Relaxed crystal structures

NiRhGa2 (Fm-3m), relaxed in r2SCAN:
{"group": "Fm-3m", "cell": {"a": 5.907}, "sites": [["Ni", "4a", 0, 0, 0], ["Rh", "4b", 0.5, 0.5, 0.5], ["Ga", "8c", 0.25, 0.25, 0.25]]}

CoRhGa2 (Fm-3m), no spin, relaxed in r2SCAN:
{"group": "Fm-3m", "cell": {"a": 5.866}, "sites": [["Co", "4a", 0, 0, 0], ["Rh", "4b", 0.5, 0.5, 0.5], ["Ga", "8c", 0.25, 0.25, 0.25]]}

NiRhGe2 (Pmn21), relaxed in r2SCAN:
{"group": "Pmn2_1", "cell": {"a": 3.478, "b": 5.402, "c": 6.109}, "sites": [["Ni", "2a", 0, 0.7525, 0.195], ["Rh", "2a", 0, 0.255, 0.3007], ["Ge", "2a", 0, 0.944, 0.5788], ["Ge", "2a", 0, 0.4354, 0.9169]]}

NiRhSb2 (Pnnm), relaxed in r2SCAN:
{"group": "Pnnm", "cell": {"a": 5.297, "b": 6.875, "c": 4.012}, "sites": [["Ni", "2a", 0, 0, 0], ["Rh", "2d", 0, 0.5, 0.5], ["Sb", "4g", 0.2619, 0.339, 0]]}

Ni2RhSb2Te2 (P-3m1), relaxed in r2SCAN:
{"group": "P-3m1", "cell": {"a": 3.899, "c": 11.335}, "sites": [["Rh", "1a", 0, 0, 0], ["Ni", "2c", 0, 0, 0.2421], ["Sb", "2d", "1/3", "2/3", 0.1283], ["Te", "2d", "1/3", "2/3", 0.6492]]}

Ni6Rh3Sb7Te5 (P31m), relaxed in r2SCAN:
{"group": "P31m", "cell": {"a": 6.742, "c": 11.244}, "sites": [["Rh", "3c", 0.3385, 0, 0], ["Ni", "3c", 0.3356, 0, 0.2451], ["Ni", "3c", 0.3319, 0, 0.7556], ["Sb", "3c", 0.6733, 0, 0.1321], ["Sb", "1a", 0, 0, 0.8768], ["Sb", "2b", "1/3", "2/3", 0.87], ["Sb", "1a", 0, 0, 0.3574], ["Te", "2b", "1/3", "2/3", 0.3555], ["Te", "3c", 0.6682, 0, 0.646]]}

Ni6Rh3Sb7Te5 (P31m), relaxed in r2SCAN:
{"group": "P31m", "cell": {"a": 6.807, "c": 10.703}, "sites": [["Ni", "3c", 0.3381, 0, 0], ["Rh", "3c", 0.326, 0, 0.2506], ["Ni", "3c", 0.3315, 0, 0.7606], ["Sb", "3c", 0.6665, 0, 0.1217], ["Sb", "1a", 0, 0, 0.8843], ["Sb", "2b", "1/3", "2/3", 0.8776], ["Sb", "1a", 0, 0, 0.3878], ["Te", "2b", "1/3", "2/3", 0.3772], ["Te", "3c", 0.6705, 0, 0.6452]]}

Ni8Rh4GeSb8Te7 (P3m1), relaxed in r2SCAN:
{"group": "P3m1", "cell": {"a": 7.781, "c": 11.105}, "sites": [["Rh", "3d", 0.1625, 0.8375, 0], ["Rh", "1c", "2/3", "1/3", 0.0018], ["Ni", "3d", 0.1685, 0.8315, 0.2483], ["Ni", "1c", "2/3", "1/3", 0.2499], ["Ni", "3d", 0.1676, 0.8324, 0.7532], ["Ni", "1c", "2/3", "1/3", 0.7515], ["Sb", "3d", 0.8339, 0.1661, 0.1379], ["Sb", "1b", "1/3", "2/3", 0.1206], ["Sb", "1a", 0, 0, 0.8639], ["Sb", "3d", 0.5003, 0.4997, 0.8725], ["Ge", "1a", 0, 0, 0.3372], ["Te", "3d", 0.499, 0.501, 0.3605], ["Te", "3d", 0.8339, 0.1661, 0.6415], ["Te", "1b", "1/3", "2/3", 0.6429]]}

Ni8Rh4SnSb8Te7 (P3m1), no spin, relaxed in r2SCAN:
{"group": "P3m1", "cell": {"a": 7.798, "c": 11.115}, "sites": [["Rh", "3d", 0.161, 0.839, 0], ["Rh", "1c", "2/3", "1/3", 0.0029], ["Ni", "3d", 0.1727, 0.8273, 0.2462], ["Ni", "1c", "2/3", "1/3", 0.2498], ["Ni", "3d", 0.1678, 0.8322, 0.754], ["Ni", "1c", "2/3", "1/3", 0.7531], ["Sb", "3d", 0.8343, 0.1657, 0.1397], ["Sb", "1b", "1/3", "2/3", 0.1156], ["Sb", "1a", 0, 0, 0.8628], ["Sb", "3d", 0.5003, 0.4997, 0.874], ["Sn", "1a", 0, 0, 0.3685], ["Te", "3d", 0.499, 0.501, 0.3602], ["Te", "3d", 0.8336, 0.1664, 0.6429], ["Te", "1b", "1/3", "2/3", 0.6441]]}

Ni9Rh3SnSb8Te7 (P3m1), relaxed in r2SCAN:
{"group": "P3m1", "cell": {"a": 7.798, "c": 11.14}, "sites": [["Rh", "3d", 0.1618, 0.8382, 0], ["Ni", "1c", "2/3", "1/3", 0.0043], ["Ni", "3d", 0.1719, 0.8281, 0.2455], ["Ni", "1c", "2/3", "1/3", 0.2399], ["Ni", "3d", 0.1684, 0.8316, 0.7551], ["Ni", "1c", "2/3", "1/3", 0.7645], ["Sb", "3d", 0.8348, 0.1652, 0.1359], ["Sb", "1b", "1/3", "2/3", 0.1175], ["Sb", "1a", 0, 0, 0.8636], ["Sb", "3d", 0.5007, 0.4993, 0.8776], ["Sn", "1a", 0, 0, 0.3679], ["Te", "3d", 0.501, 0.499, 0.3568], ["Te", "3d", 0.8313, 0.1687, 0.6466], ["Te", "1b", "1/3", "2/3", 0.6457]]}
